Relaxed structures from a DFT study of these cases:
- perovskite CaTiO3 with 1 Ca for Ti and 1 O vacancy in 8 formula units; lowest arrangement found, stress-free
- rock-salt CaO; stress-free

They can include metastable forms, forms that only their symmetry keeps from distorting, and reference structures, such as a clean host or a free molecule. Many lattices were held, and may come from another functional. Learned potentials proposed many of the starting structures, and made any amorphous part.

A crystal, started in the perovskite structure (9 Ca, 23 O and 7 Ti atoms), loosely relaxed in PBEsol with the lattice free:
39
Lattice="7.936 -0.0088 0.0277 -0.0089 7.606 -0.0149 0.0279 -0.0149 7.6585" pbc="T T T"
O 1.746 1.643 0.057
O 1.641 6.104 0.128
Ca 0.097 3.751 0.249
Ca 4.25 3.917 0.15
O 4.136 5.981 1.492
O 2.38 3.806 1.575
O 4.177 1.513 1.652
O 6.482 7.58 1.695
Ti 5.942 1.822 1.894
Ti 1.875 5.628 1.931
Ti 5.92 5.758 1.874
Ti 1.911 1.896 1.963
O 5.732 3.746 2.118
O 0.133 2.241 2.229
O 1.839 0.054 2.271
O 0.065 5.364 2.258
Ca 3.843 7.543 3.492
O 2.589 5.611 3.647
Ca 4.071 3.957 3.72
O 5.577 5.952 3.739
Ca 7.712 7.436 3.714
O 5.94 1.551 3.907
O 2.617 2.131 3.868
Ca 7.533 3.807 3.924
O 7.633 5.717 5.229
O 1.226 0.345 5.439
O 5.789 3.696 5.443
Ti 2.026 1.92 5.683
Ca 1.82 5.576 5.665
Ti 5.671 1.86 5.831
O 0.987 3.383 5.76
Ti 5.895 5.71 5.822
O 5.912 0.004 6.135
O 3.902 1.896 6.222
O 4.022 5.561 6.16
Ca 7.933 -0.006 7.532
O 6.412 2.135 7.617
Ca 3.627 7.496 7.606
O 6.372 5.313 7.658

A crystal, started in the perovskite structure (9 Ca, 23 O and 7 Ti atoms), relaxed in PBEsol with the lattice free:
39
Lattice="7.7271 -0.012 0.0176 -0.0119 7.6896 -0.1003 0.0178 -0.1005 7.6657" pbc="T T T"
Ca 3.981 0.47 0.023
O 5.502 2.389 0.028
O 6.217 5.515 0.002
O 1.643 5.272 0.076
Ca 0.009 3.747 0.232
Ca 7.558 7.487 0.211
O 2.155 -0.007 1.449
O 3.93 5.382 1.577
O 5.581 0.023 1.655
O 7.675 1.681 1.667
Ti 5.713 5.792 1.8
Ti 1.9 5.885 1.829
Ti 1.883 1.955 1.97
Ti 5.796 2.03 1.977
O 0.013 6.078 2.139
O 3.822 2.081 2.181
O 1.627 3.734 2.298
O 6.083 3.867 2.269
Ca 3.89 4.124 3.561
O 2.45 6.075 3.595
Ca 3.885 0.182 3.669
O 5.43 6.126 3.781
Ca 7.459 7.618 3.785
O 1.664 1.363 3.896
O 5.936 1.665 3.857
Ca 7.667 3.957 3.953
O 2.4 3.794 5.284
O 7.612 5.846 5.289
O 5.445 3.915 5.427
O 3.785 1.455 5.619
Ti 2.022 2.134 5.653
Ti 5.746 5.777 5.685
Ca 1.996 5.916 5.709
Ti 5.886 1.936 5.804
O 0.012 2.403 5.84
O 6.168 0.153 6.155
O 4.062 6.194 6.306
Ca 3.837 4.006 7.394
O 2.097 2.096 7.595

A crystal, started in the perovskite structure (9 Ca, 23 O and 7 Ti atoms), relaxed in r2SCAN+rVV10 with the lattice free:
39
Lattice="7.743 -0.0122 0.0156 -0.0121 7.6859 -0.0917 0.0158 -0.0918 7.6784" pbc="T T T"
Ca 3.997 0.451 0.026
O 5.523 2.385 0.035
O 6.224 5.516 0.01
O 1.638 5.289 0.081
Ca 0.002 3.75 0.225
Ca 7.588 7.485 0.203
O 2.162 -0.005 1.457
O 3.939 5.391 1.584
O 5.598 0.026 1.665
O 7.696 1.682 1.683
Ti 5.727 5.79 1.808
Ti 1.905 5.877 1.841
Ti 1.888 1.957 1.957
Ti 5.804 2.034 1.973
O 3.834 2.089 2.183
O 0.014 6.069 2.154
O 1.641 3.737 2.301
O 6.095 3.867 2.276
Ca 3.898 4.118 3.579
O 2.444 6.077 3.606
Ca 3.895 0.185 3.675
O 5.443 6.121 3.797
Ca 7.493 -0.057 3.879
O 1.676 1.363 3.909
O 5.943 1.671 3.867
Ca 7.695 3.966 3.957
O 2.377 3.798 5.292
O 7.624 5.851 5.315
O 5.458 3.914 5.447
O 3.79 1.473 5.637
Ti 2.016 2.136 5.658
Ti 5.757 5.785 5.7
Ca 1.996 5.937 5.723
Ti 5.887 1.943 5.804
O 0.01 2.389 5.855
O 6.164 0.158 6.167
O 4.066 6.187 6.312
Ca 3.836 4.004 7.413
O 2.096 2.104 7.615

A crystal, started in the perovskite structure (9 Ca, 23 O and 7 Ti atoms), relaxed in LDA with the lattice free:
39
Lattice="7.642 -0.0087 0.0159 -0.0086 7.5898 -0.1022 0.0159 -0.102 7.5955" pbc="T T T"
Ca 3.936 0.473 0.023
O 5.436 2.371 0.031
O 6.152 5.432 -0.006
O 1.603 5.218 0.061
Ca 0.007 3.685 0.228
Ca 7.495 7.367 0.204
O 2.145 -0.002 1.443
O 5.515 0.028 1.635
O 7.598 1.654 1.635
O 3.878 5.3 1.559
Ti 5.66 5.71 1.79
Ti 1.889 5.782 1.814
Ti 1.86 1.92 1.948
Ti 5.727 2.001 1.942
O 0.008 6.004 2.121
O 3.785 2.068 2.168
O 1.605 3.706 2.271
O 6.031 3.822 2.258
Ca 3.852 4.071 3.53
Ca 3.842 0.187 3.618
O 2.432 6.005 3.566
O 5.362 6.052 3.744
Ca 7.385 7.521 3.749
O 5.878 1.636 3.821
O 1.646 1.345 3.854
Ca 7.592 3.898 3.923
O 2.368 3.759 5.229
O 7.532 5.77 5.226
O 5.38 3.855 5.372
O 3.756 1.439 5.56
Ti 1.986 2.11 5.601
Ti 5.685 5.715 5.641
Ti 5.793 1.912 5.734
Ca 1.975 5.862 5.653
O 0.018 2.36 5.788
O 6.095 0.137 6.116
O 4.01 6.112 6.266
Ca 3.788 3.957 7.312
O 2.091 2.078 7.525
